Relaxed structures from a DFT study of Cd on W's site at the top of the slip by 1/2[1-11] on (110) in W (Im-3m)

They can include metastable forms and reference structures, such as a clean host or a free molecule. Learned potentials proposed many of the starting structures, and made any amorphous part.

A guest at one site (CdW119), relaxed in r2SCAN with the slip held:
120
Lattice="7.3183 -5.1748 0 1.8296 10.3497 0 0.4574 -1.2937 22.5901" pbc="T T T"
W 5.49 -3.882 1.028
W 1.829 -1.294 1.027
W 4.574 -1.294 1.026
W 7.318 -1.294 1.027
W 0.915 1.294 1.028
W 3.659 1.293 1.028
W 6.403 1.294 1.028
W 2.744 3.882 1.024
W 5.488 3.881 1.026
W 8.233 3.881 1.025
W 1.83 6.468 1.027
W 4.575 6.47 1.029
W 7.321 -5.175 3.269
W 3.659 -2.587 3.269
W 6.401 -2.586 3.269
W 2.748 -0.001 3.269
W 5.488 0 3.269
W 8.234 -0.002 3.268
W 1.828 2.587 3.269
W 4.571 2.588 3.268
W 7.317 2.588 3.266
W 3.66 5.174 3.268
W 6.406 5.174 3.269
W 2.743 7.764 3.268
W 5.487 -3.878 5.507
W 1.836 -1.297 5.507
W 4.574 -1.294 5.523
W 7.312 -1.291 5.507
W 0.915 1.294 5.499
W 3.661 1.291 5.506
W 6.402 1.295 5.502
W 2.744 3.884 5.502
W 5.49 3.88 5.511
W 8.234 3.879 5.502
W 1.829 6.469 5.504
W 4.575 6.467 5.503
W 7.303 -5.199 7.714
W 3.669 -2.595 7.738
W 5.48 0.009 7.738
W 8.225 0.01 7.735
W 1.845 2.612 7.714
W 4.577 2.585 7.74
W 7.32 2.583 7.739
W 3.658 5.18 7.738
W 6.399 5.175 7.739
W 2.752 7.752 7.735
W 6.422 -2.605 7.765
W 2.725 0.018 7.765
W 5.44 -3.882 10.04
W 1.851 -1.396 9.967
W 4.574 -1.291 9.957
W 7.296 -1.194 9.968
Cd 0.917 1.295 10.006
W 3.708 1.291 10.043
W 6.426 1.323 9.998
W 2.723 3.877 9.971
W 5.487 3.882 9.968
W 8.252 3.888 9.972
W 4.553 6.44 9.997
W 1.831 6.467 10.009
W 6.832 -3.868 12.429
W 3.195 -1.268 12.399
W 5.955 -1.316 12.405
W 2.312 1.281 12.431
W 7.769 1.276 12.441
W 1.391 3.896 12.427
W 4.124 3.882 12.406
W 6.854 3.877 12.408
W 3.21 6.486 12.438
W 2.266 9.04 12.428
W 5.044 1.297 12.453
W 5.935 6.465 12.454
W 5.028 -2.583 14.659
W 7.774 -2.59 14.66
W 1.374 0.002 14.66
W 4.118 -0.004 14.66
W 6.866 -0.007 14.673
W 3.202 2.594 14.667
W 5.946 2.591 14.668
W 8.688 2.589 14.667
W 2.292 5.171 14.667
W 5.031 5.173 14.668
W 7.776 5.168 14.667
W 4.111 7.769 14.673
W 6.86 -3.879 16.894
W 3.203 -1.293 16.898
W 5.945 -1.294 16.898
W 2.287 1.292 16.894
W 5.031 1.293 16.898
W 7.775 1.292 16.899
W 1.374 3.88 16.901
W 4.117 3.881 16.901
W 6.862 3.881 16.9
W 3.202 6.47 16.899
W 5.947 6.468 16.899
W 2.286 9.057 16.902
W 5.032 -2.587 19.138
W 7.775 -2.589 19.136
W 1.373 0.001 19.136
W 4.115 0 19.138
W 6.861 0 19.136
W 3.203 2.588 19.138
W 5.947 2.586 19.137
W 8.691 2.588 19.138
W 2.286 5.174 19.137
W 5.031 5.176 19.136
W 7.775 5.175 19.138
W 4.117 7.761 19.138
W 6.862 -3.882 21.379
W 3.201 -1.293 21.379
W 5.945 -1.295 21.378
W 2.287 1.294 21.38
W 5.033 1.293 21.378
W 7.776 1.293 21.379
W 1.371 3.882 21.378
W 4.116 3.881 21.379
W 6.86 3.882 21.379
W 3.204 6.469 21.379
W 5.946 6.468 21.38
W 2.287 9.056 21.378

A guest at one site (CdW119), relaxed in r2SCAN with the slip held:
120
Lattice="7.3183 -5.1748 0 1.8296 10.3497 0 0.4574 -1.2937 22.5901" pbc="T T T"
W 5.487 -3.88 1.028
W 1.831 -1.295 1.027
W 4.574 -1.294 1.024
W 7.32 -1.295 1.025
W 0.913 1.293 1.025
W 3.657 1.295 1.025
W 6.403 1.293 1.024
W 2.745 3.882 1.024
W 5.491 3.88 1.025
W 8.234 3.882 1.025
W 1.828 6.47 1.025
W 4.575 6.469 1.024
W 7.319 -5.175 3.261
W 3.659 -2.587 3.282
W 6.4 -2.584 3.261
W 2.748 -0.003 3.262
W 5.489 0 3.264
W 8.232 0 3.268
W 1.832 2.589 3.263
W 4.573 2.588 3.269
W 7.316 2.585 3.263
W 3.659 5.175 3.264
W 6.4 5.178 3.262
W 2.749 7.759 3.261
W 5.502 -3.892 5.528
W 1.817 -1.284 5.528
W 4.573 -1.295 5.498
W 7.314 -1.286 5.502
W 0.932 1.319 5.468
W 3.667 1.292 5.503
W 6.4 1.288 5.506
W 2.748 3.886 5.506
W 5.48 3.883 5.503
W 8.217 3.857 5.467
W 1.833 6.461 5.502
W 4.574 6.47 5.499
W 3.659 -2.588 7.739
W 6.382 -2.532 7.746
W 5.5 0.01 7.743
W 8.234 0 7.743
W 1.815 2.574 7.735
W 4.574 2.588 7.741
W 7.332 2.602 7.736
W 3.648 5.164 7.743
W 2.768 7.707 7.747
Cd 7.316 -5.176 7.766
W 2.802 0 7.751
W 6.347 5.176 7.752
W 5.499 -3.894 9.95
W 1.821 -1.282 9.954
W 4.563 -1.298 10.01
W 7.32 -1.277 9.993
W 3.675 1.294 9.985
W 6.395 1.295 9.984
W 2.754 3.88 9.986
W 5.472 3.881 9.988
W 1.826 6.454 9.991
W 4.585 6.471 10.011
W 0.924 1.355 10.052
W 8.225 3.822 10.052
W 6.859 -3.881 12.429
W 3.192 -1.301 12.415
W 5.947 -1.287 12.432
W 2.292 1.291 12.437
W 5.029 1.29 12.425
W 7.778 1.298 12.416
W 1.37 3.875 12.418
W 4.119 3.887 12.427
W 6.856 3.881 12.44
W 3.201 6.463 12.431
W 5.957 6.476 12.412
W 2.286 9.056 12.429
W 5.03 -2.587 14.665
W 7.777 -2.588 14.668
W 1.375 -0.003 14.666
W 4.119 -0.001 14.668
W 6.864 -0.001 14.665
W 3.202 2.588 14.667
W 5.946 2.587 14.667
W 8.69 2.588 14.669
W 2.284 5.175 14.665
W 5.028 5.176 14.669
W 7.773 5.178 14.667
W 4.118 7.761 14.665
W 6.861 -3.881 16.898
W 3.201 -1.294 16.899
W 5.947 -1.294 16.899
W 2.288 1.293 16.9
W 5.031 1.293 16.898
W 7.775 1.294 16.899
W 1.373 3.881 16.899
W 4.117 3.881 16.898
W 6.86 3.882 16.9
W 3.201 6.469 16.901
W 5.946 6.469 16.899
W 2.287 9.056 16.898
W 5.031 -2.587 19.136
W 7.775 -2.587 19.137
W 1.371 -0.001 19.136
W 4.117 0 19.136
W 6.862 0 19.136
W 3.202 2.587 19.136
W 5.945 2.588 19.137
W 8.69 2.588 19.137
W 2.288 5.175 19.136
W 5.032 5.175 19.137
W 7.776 5.175 19.136
W 4.117 7.763 19.136
W 6.861 -3.882 21.378
W 3.201 -1.293 21.378
W 5.945 -1.295 21.38
W 2.287 1.295 21.377
W 5.032 1.293 21.377
W 7.776 1.293 21.377
W 1.372 3.881 21.378
W 4.117 3.881 21.38
W 6.861 3.881 21.378
W 3.202 6.469 21.378
W 5.946 6.468 21.376
W 2.288 9.056 21.379

A guest at one site (CdW119), relaxed in r2SCAN with the slip held:
120
Lattice="7.3183 -5.1748 0 1.8296 10.3497 0 0.4574 -1.2937 22.5901" pbc="T T T"
W 5.485 -3.879 1.019
W 1.834 -1.296 1.018
W 4.574 -1.293 1.038
W 7.314 -1.292 1.018
W 0.915 1.294 1.015
W 3.663 1.291 1.018
W 6.404 1.294 1.022
W 2.747 3.884 1.022
W 5.489 3.881 1.027
W 8.231 3.879 1.022
W 1.829 6.468 1.027
W 4.574 6.469 1.022
W 7.297 -5.204 3.22
W 1.85 2.614 3.218
W 3.659 -2.585 3.257
W 6.418 -2.597 3.283
W 2.731 0.011 3.284
W 5.489 -0.002 3.257
W 8.23 0.008 3.266
W 4.583 2.587 3.266
W 7.312 2.58 3.269
W 3.665 5.182 3.27
W 6.394 5.176 3.266
W 2.748 7.755 3.266
W 5.43 -3.879 5.513
W 1.85 -1.346 5.511
W 4.575 -1.293 5.509
W 7.296 -1.243 5.512
Cd 0.916 1.296 5.506
W 3.717 1.29 5.511
W 6.413 1.305 5.509
W 2.733 3.866 5.507
W 5.489 3.88 5.512
W 8.244 3.898 5.507
W 1.83 6.468 5.51
W 4.565 6.457 5.51
W 6.42 -2.6 7.727
W 2.727 0.012 7.727
W 8.232 0.006 7.748
W 4.583 2.586 7.747
W 7.316 2.581 7.747
W 3.662 5.18 7.747
W 6.394 5.177 7.747
W 2.745 7.756 7.749
W 7.306 -5.199 7.8
W 3.661 -2.586 7.762
W 5.487 -0.001 7.761
W 1.842 2.612 7.798
W 5.489 -3.884 10.003
W 1.84 -1.295 9.999
W 4.575 -1.293 9.965
W 7.308 -1.292 9.999
W 0.915 1.293 10.003
W 3.66 1.296 10.002
W 6.403 1.293 9.992
W 2.752 3.884 9.992
W 5.487 3.882 9.981
W 8.225 3.877 9.991
W 1.83 6.468 9.985
W 4.574 6.471 9.993
W 6.859 -3.881 12.43
W 3.206 -1.293 12.423
W 5.943 -1.296 12.424
W 2.288 1.296 12.429
W 5.033 1.294 12.428
W 7.777 1.293 12.423
W 1.369 3.88 12.427
W 4.114 3.879 12.42
W 6.863 3.882 12.419
W 3.2 6.471 12.424
W 5.943 6.467 12.431
W 2.291 9.059 12.428
W 5.031 -2.587 14.667
W 7.775 -2.588 14.667
W 1.373 0 14.665
W 4.117 0 14.666
W 6.861 0 14.665
W 3.203 2.588 14.667
W 5.947 2.588 14.663
W 8.69 2.589 14.664
W 2.287 5.174 14.664
W 5.031 5.175 14.663
W 7.775 5.174 14.666
W 4.117 7.763 14.666
W 6.861 -3.882 16.897
W 3.201 -1.294 16.897
W 5.946 -1.293 16.898
W 2.287 1.294 16.898
W 5.033 1.293 16.897
W 7.776 1.294 16.896
W 1.371 3.882 16.898
W 4.117 3.88 16.896
W 6.859 3.882 16.897
W 3.203 6.468 16.897
W 5.946 6.469 16.898
W 2.287 9.056 16.897
W 5.031 -2.588 19.134
W 7.776 -2.587 19.136
W 1.372 0 19.136
W 4.116 0 19.135
W 6.861 0 19.137
W 3.202 2.588 19.132
W 5.946 2.587 19.134
W 8.69 2.587 19.133
W 2.288 5.175 19.135
W 5.031 5.175 19.137
W 7.776 5.174 19.135
W 4.116 7.762 19.136
W 6.859 -3.88 21.378
W 3.205 -1.296 21.377
W 5.945 -1.294 21.375
W 2.286 1.294 21.376
W 5.029 1.296 21.376
W 7.775 1.292 21.374
W 1.374 3.879 21.376
W 4.118 3.883 21.375
W 6.863 3.88 21.376
W 3.199 6.47 21.377
W 5.947 6.469 21.376
W 2.287 9.056 21.376

A guest at one site (CdW119), relaxed in r2SCAN with the slip held:
120
Lattice="7.3183 -5.1748 0 1.8296 10.3497 0 0.4574 -1.2937 22.5901" pbc="T T T"
W 5.503 -3.892 1.044
W 1.814 -1.283 1.045
W 4.574 -1.296 1.015
W 7.316 -1.286 1.024
W 0.936 1.322 0.978
W 3.667 1.293 1.023
W 6.398 1.287 1.026
W 2.75 3.888 1.026
W 5.48 3.881 1.023
W 8.213 3.854 0.978
W 1.831 6.461 1.024
W 4.574 6.47 1.015
Cd 7.317 -5.178 3.271
W 3.659 -2.587 3.271
W 6.383 -2.535 3.271
W 2.805 -0.003 3.27
W 5.498 0.013 3.271
W 8.234 0 3.272
W 1.819 2.57 3.271
W 4.574 2.588 3.272
W 7.329 2.605 3.271
W 3.65 5.162 3.272
W 6.343 5.18 3.27
W 2.765 7.71 3.272
W 5.503 -3.892 5.494
W 1.815 -1.283 5.494
W 4.574 -1.295 5.524
W 7.316 -1.287 5.516
W 3.667 1.293 5.516
W 6.399 1.287 5.513
W 2.749 3.888 5.513
W 5.481 3.881 5.516
W 1.832 6.462 5.515
W 4.574 6.47 5.525
W 0.935 1.322 5.561
W 8.213 3.853 5.562
W 3.66 -2.587 7.731
W 5.488 -0.001 7.749
W 8.233 0 7.747
W 4.574 2.588 7.746
W 3.659 5.176 7.749
W 7.319 -5.175 7.756
W 6.399 -2.584 7.757
W 2.749 -0.004 7.756
W 1.834 2.589 7.751
W 7.314 2.584 7.752
W 6.399 5.179 7.756
W 2.749 7.759 7.758
W 5.486 -3.88 9.985
W 1.832 -1.296 9.985
W 4.574 -1.296 9.993
W 7.321 -1.296 9.988
W 0.913 1.293 9.988
W 3.658 1.295 9.989
W 6.403 1.294 9.99
W 2.744 3.883 9.991
W 5.49 3.88 9.989
W 8.235 3.88 9.988
W 1.827 6.473 9.99
W 4.574 6.469 9.993
W 6.861 -3.879 12.422
W 3.2 -1.292 12.425
W 5.945 -1.293 12.42
W 2.287 1.293 12.425
W 5.032 1.293 12.422
W 7.776 1.291 12.424
W 1.373 3.88 12.423
W 4.117 3.881 12.421
W 6.86 3.882 12.424
W 3.203 6.47 12.425
W 5.947 6.467 12.425
W 2.288 9.057 12.421
W 5.031 -2.588 14.663
W 7.774 -2.586 14.663
W 1.371 0 14.663
W 4.118 0 14.663
W 6.861 0 14.662
W 3.202 2.587 14.662
W 5.945 2.588 14.664
W 8.69 2.587 14.662
W 2.288 5.174 14.662
W 5.032 5.175 14.663
W 7.777 5.174 14.661
W 4.117 7.763 14.662
W 6.861 -3.881 16.897
W 3.2 -1.293 16.896
W 5.945 -1.294 16.898
W 2.287 1.295 16.893
W 5.032 1.293 16.895
W 7.776 1.293 16.893
W 1.372 3.881 16.895
W 4.116 3.882 16.897
W 6.862 3.88 16.896
W 3.201 6.469 16.896
W 5.946 6.468 16.895
W 2.287 9.056 16.896
W 5.031 -2.587 19.133
W 7.777 -2.588 19.133
W 1.371 -0.001 19.134
W 4.114 0.001 19.133
W 6.86 -0.001 19.133
W 3.203 2.588 19.132
W 5.948 2.586 19.133
W 8.691 2.588 19.133
W 2.286 5.177 19.134
W 5.032 5.175 19.132
W 7.773 5.177 19.135
W 4.119 7.76 19.135
W 6.856 -3.878 21.369
W 3.206 -1.296 21.37
W 5.946 -1.294 21.374
W 2.288 1.296 21.372
W 5.031 1.294 21.379
W 7.774 1.291 21.371
W 1.372 3.881 21.378
W 4.117 3.881 21.373
W 6.857 3.884 21.37
W 3.206 6.466 21.369
W 5.946 6.468 21.391
W 2.287 9.056 21.366

A guest at one site (CdW119), relaxed in r2SCAN with the slip held:
120
Lattice="7.3183 -5.1748 0 1.8296 10.3497 0 0.4574 -1.2937 22.5901" pbc="T T T"
W 5.429 -3.879 1.029
W 1.851 -1.347 1.028
W 4.574 -1.294 1.028
W 7.296 -1.241 1.028
Cd 0.916 1.297 1.029
W 3.719 1.29 1.027
W 6.413 1.306 1.028
W 2.732 3.863 1.028
W 5.488 3.88 1.028
W 8.246 3.9 1.028
W 1.829 6.468 1.029
W 4.565 6.457 1.029
W 7.297 -5.202 3.321
W 3.659 -2.585 3.285
W 6.418 -2.598 3.257
W 2.73 0.01 3.257
W 5.489 -0.001 3.285
W 8.231 0.007 3.276
W 1.851 2.614 3.32
W 4.583 2.587 3.276
W 7.313 2.581 3.274
W 3.665 5.182 3.273
W 6.395 5.176 3.276
W 2.747 7.755 3.276
W 5.484 -3.878 5.52
W 1.833 -1.295 5.52
W 4.574 -1.294 5.5
W 7.315 -1.291 5.52
W 0.914 1.294 5.523
W 3.664 1.29 5.519
W 6.403 1.293 5.516
W 2.747 3.883 5.518
W 5.489 3.881 5.512
W 8.23 3.879 5.517
W 1.83 6.468 5.512
W 4.575 6.469 5.516
W 7.319 -5.173 7.748
W 3.659 -2.587 7.749
W 6.4 -2.586 7.747
W 2.747 -0.002 7.746
W 5.489 -0.001 7.749
W 8.235 -0.002 7.747
W 1.83 2.587 7.748
W 4.572 2.588 7.747
W 7.318 2.587 7.749
W 3.66 5.176 7.75
W 6.405 5.173 7.748
W 2.742 7.763 7.746
W 5.489 -3.881 9.988
W 1.829 -1.294 9.987
W 4.574 -1.293 9.988
W 7.319 -1.293 9.988
W 0.914 1.292 9.986
W 3.659 1.293 9.986
W 6.404 1.294 9.983
W 2.747 3.879 9.991
W 5.49 3.882 9.989
W 8.232 3.881 9.991
W 1.829 6.468 9.987
W 4.573 6.47 9.984
W 6.862 -3.88 12.422
W 3.202 -1.295 12.42
W 5.946 -1.293 12.422
W 2.287 1.294 12.422
W 5.033 1.295 12.42
W 7.776 1.291 12.421
W 1.371 3.883 12.423
W 4.116 3.882 12.423
W 6.86 3.88 12.424
W 3.202 6.468 12.421
W 5.947 6.466 12.421
W 2.286 9.057 12.423
W 5.031 -2.587 14.662
W 7.776 -2.588 14.662
W 1.372 0 14.662
W 4.116 0.001 14.661
W 6.86 0 14.664
W 3.202 2.588 14.66
W 5.946 2.587 14.661
W 8.691 2.587 14.66
W 2.287 5.176 14.661
W 5.032 5.175 14.665
W 7.776 5.174 14.662
W 4.117 7.762 14.661
W 6.859 -3.88 16.896
W 3.204 -1.296 16.896
W 5.946 -1.294 16.892
W 2.287 1.293 16.894
W 5.029 1.295 16.895
W 7.775 1.293 16.892
W 1.373 3.879 16.894
W 4.118 3.882 16.893
W 6.863 3.879 16.895
W 3.2 6.47 16.895
W 5.946 6.469 16.893
W 2.287 9.057 16.894
W 5.031 -2.587 19.147
W 7.772 -2.585 19.126
W 1.372 0 19.124
W 4.121 -0.003 19.126
W 6.861 0.001 19.13
W 3.203 2.59 19.13
W 5.946 2.587 19.135
W 8.689 2.585 19.13
W 2.287 5.175 19.134
W 5.031 5.174 19.131
W 7.772 5.178 19.127
W 4.12 7.76 19.126
W 2.308 1.321 21.328
W 2.265 9.027 21.33
W 6.878 -3.892 21.395
W 3.186 -1.282 21.395
W 5.946 -1.295 21.365
W 5.04 1.292 21.374
W 7.77 1.286 21.377
W 1.369 3.889 21.375
W 4.122 3.889 21.377
W 6.852 3.882 21.375
W 3.205 6.461 21.375
W 5.947 6.47 21.365
